Relaxed structures: I4/mcm TlInSe2(110) on F-43m BAs(111)A

1 cell of TlInSe2(110) on 4 of BAs(111)A, with [1-11] along [10-1]; the film is strained by +2.6% and −1.5% in the plane and −0.3% along its normal. The learned potential PET-MAD placed the film on the substrate, for up to three pairs of terminations. DFT then relaxed up to 6 Å on each side of the interface, with the rest of the substrate held and the rest of the film rigid, and the same atoms of each slab alone.

The interface (32 As, 32 B, 8 In, 16 Se and 8 Tl atoms), relaxed in r2SCAN+rVV10:
96
Lattice="6.7606 0 0 3.3803 5.8548 0 0 0 57.6" pbc="T T F"
As 1.729 0.989 6.658
As 5.045 1.001 6.658
As 3.383 3.866 6.659
B 3.382 1.95 7.648
B 6.767 1.071 7.829
B 4.311 5.318 7.832
B 9.213 5.317 7.83
As 6.762 1.909 9.718
As 3.379 1.951 9.691
As 5.034 4.903 9.718
As 8.489 4.901 9.718
B 3.38 0.003 10.376
B 1.695 2.923 10.377
B 5.065 2.924 10.376
B 0 0 10.531
As 0 0 12.492
As 3.38 0 12.492
As 1.69 2.927 12.492
As 5.07 2.927 12.492
B 1.69 0.976 13.181
B 5.07 0.976 13.181
B 3.38 3.903 13.181
B 6.761 3.903 13.181
As 1.69 0.976 15.252
As 5.07 0.976 15.252
As 3.38 3.903 15.252
As 6.761 3.903 15.252
B 3.38 1.952 15.941
B 6.761 1.952 15.941
B 5.07 4.879 15.941
B 8.451 4.879 15.941
As 3.38 1.952 18.012
As 6.761 1.952 18.012
As 5.07 4.879 18.012
As 8.451 4.879 18.012
B 0 0 18.701
B 3.38 0 18.701
B 1.69 2.927 18.701
B 5.07 2.927 18.701
As 0 0 20.771
As 3.38 0 20.771
As 1.69 2.927 20.771
As 5.07 2.927 20.771
B 1.69 0.976 21.462
B 5.07 0.976 21.462
B 3.38 3.903 21.462
B 6.761 3.903 21.462
As 1.689 0.979 23.525
As 5.074 0.974 23.544
As 3.376 3.902 23.525
As 6.766 3.902 23.535
B 3.379 1.952 24.207
B 6.767 1.953 24.23
B 5.069 4.88 24.18
B 8.453 4.876 24.238
As 3.372 1.963 26.309
As 6.771 1.95 26.311
As 5.058 4.883 26.259
As 8.459 4.879 26.351
B 3.372 0.001 26.718
B 5.082 2.926 26.875
B 0.009 0.008 27.035
B 8.449 2.927 27.068
As 0.343 0.048 29.072
Se 1.703 2.776 29.104
Tl 4.853 3.299 29.155
In 8.391 5.385 30.619
Se 2.567 0.102 31.554
Se 5.839 2.384 31.552
In 3.456 2.295 32.402
Se 9.09 4.448 33.078
Tl 7.415 1.45 34.268
Tl 5.723 4.376 34.252
Se 4.032 1.45 35.115
In 3.207 2.924 37.106
Se 7.39 3.359 37.106
Se 4.059 5.399 37.105
In 8.242 5.834 37.106
Se 4.029 1.45 39.098
Tl 7.413 1.449 39.941
Tl 5.724 4.377 39.958
Se 9.102 4.378 40.805
Se 2.319 0.431 42.795
Se 5.749 2.471 42.795
In 3.171 2.907 42.796
In 8.277 5.852 42.796
Se 9.099 4.377 44.788
Tl 7.415 1.45 45.647
Tl 5.723 4.376 45.631
Se 4.032 1.451 46.503
In 3.275 2.946 48.513
Se 7.423 3.321 48.485
Se 4.023 5.434 48.483
In 8.172 5.812 48.51
Se 4.025 1.446 50.494
Tl 7.425 1.443 50.974

The strained slab of I4/mcm TlInSe2(110) alone (8 In, 16 Se and 8 Tl atoms), relaxed in r2SCAN+rVV10:
32
Lattice="6.7606 0 0 3.3803 5.8548 0 0 0 35.84" pbc="T T F"
Tl 5.773 4.377 6.894
Se 9.129 4.383 7.375
In 4.997 0.025 9.358
Se 2.385 0.404 9.386
Se 5.749 2.513 9.391
In 3.136 2.894 9.359
Se 9.137 4.385 11.365
Tl 7.449 1.459 12.24
Tl 5.757 4.386 12.223
Se 4.066 1.459 13.087
In 3.241 2.934 15.078
Se 7.424 3.368 15.077
Se 4.093 5.408 15.077
In 8.276 5.844 15.078
Se 4.063 1.459 17.07
Tl 7.447 1.458 17.913
Tl 5.758 4.386 17.929
Se 9.136 4.387 18.777
In 4.931 0.006 20.768
Se 2.353 0.44 20.767
Se 5.784 2.48 20.767
In 3.205 2.916 20.768
Se 9.133 4.386 22.759
Tl 7.449 1.459 23.619
Tl 5.757 4.386 23.603
Se 4.066 1.46 24.474
In 3.309 2.955 26.485
Se 7.457 3.33 26.456
Se 4.057 5.443 26.455
In 8.206 5.821 26.482
Se 4.059 1.455 28.465
Tl 7.459 1.452 28.946

The interface (32 As, 32 B, 8 In, 16 Se and 8 Tl atoms), relaxed in r2SCAN+rVV10:
96
Lattice="6.7606 0 0 3.3803 5.8548 0 0 0 57.6" pbc="T T F"
B 6.76 1.955 6.535
As 3.384 3.907 7.004
As 1.657 1.001 7.29
As 5.11 0.999 7.285
As 6.763 3.866 7.292
B 3.383 2.045 7.886
B 4.994 4.836 7.887
B 8.534 4.835 7.886
B 6.766 1.957 8.289
As 3.384 1.963 10.018
As 5.066 4.878 10.019
As 8.46 4.877 10.018
As 6.762 1.953 10.227
B 3.382 0.001 10.719
B 1.716 2.942 10.765
B 5.048 2.944 10.766
B 3.382 5.826 10.766
As 0 0 12.823
As 3.38 0 12.823
As 1.69 2.927 12.823
As 5.07 2.927 12.823
B 1.69 0.976 13.513
B 5.07 0.976 13.513
B 3.38 3.903 13.513
B 6.761 3.903 13.513
As 1.69 0.976 15.583
As 5.07 0.976 15.583
As 3.38 3.903 15.583
As 6.761 3.903 15.583
B 3.38 1.952 16.273
B 6.761 1.952 16.273
B 5.07 4.879 16.273
B 8.451 4.879 16.273
As 3.38 1.952 18.343
As 6.761 1.952 18.343
As 5.07 4.879 18.343
As 8.451 4.879 18.343
B 0 0 19.033
B 3.38 0 19.033
B 1.69 2.927 19.033
B 5.07 2.927 19.033
As 0 0 21.103
As 3.38 0 21.103
As 1.69 2.927 21.103
As 5.07 2.927 21.103
B 1.69 0.976 21.793
B 5.07 0.976 21.793
B 3.38 3.903 21.793
B 6.761 3.903 21.793
As 1.677 0.977 23.861
As 5.082 0.976 23.864
As 3.38 3.908 23.856
As 6.762 3.908 23.879
B 3.379 1.945 24.494
B 5.064 4.885 24.539
B 8.459 4.886 24.549
B 6.76 1.955 24.588
As 3.381 1.967 26.595
As 5.025 4.929 26.629
As 8.515 4.947 26.654
As 6.77 1.857 26.813
B 5.132 2.983 26.844
B 8.395 2.998 26.842
B 6.753 5.826 27.24
Tl 3.452 5.671 29.023
Se 3.519 0.155 29.398
Se 6.57 1.921 31.416
In 7.506 4.319 31.37
In 2.359 1.452 31.465
Se 3.309 3.843 31.585
Se 6.633 5.772 33.334
Tl 4.95 2.859 34.31
Tl 10.019 5.786 34.294
Se 8.328 2.86 35.158
Se 4.976 0.953 37.148
In 2.397 1.389 37.149
In 7.503 4.334 37.149
Se 4.926 4.768 37.148
Se 8.325 2.859 39.141
Tl 4.949 2.858 39.984
Tl 10.021 5.787 40
Se 6.638 5.787 40.848
In 2.433 1.406 42.839
Se 6.616 1.841 42.838
Se 3.285 3.88 42.838
In 7.468 4.316 42.839
Se 6.635 5.786 44.831
Tl 4.95 2.859 45.69
Tl 10.019 5.786 45.674
Se 8.328 2.861 46.545
Se 4.939 0.988 48.526
Se 4.959 4.73 48.527
In 2.328 1.366 48.553
In 7.571 4.355 48.556
Se 8.322 2.855 50.536
Tl 4.961 2.852 51.017
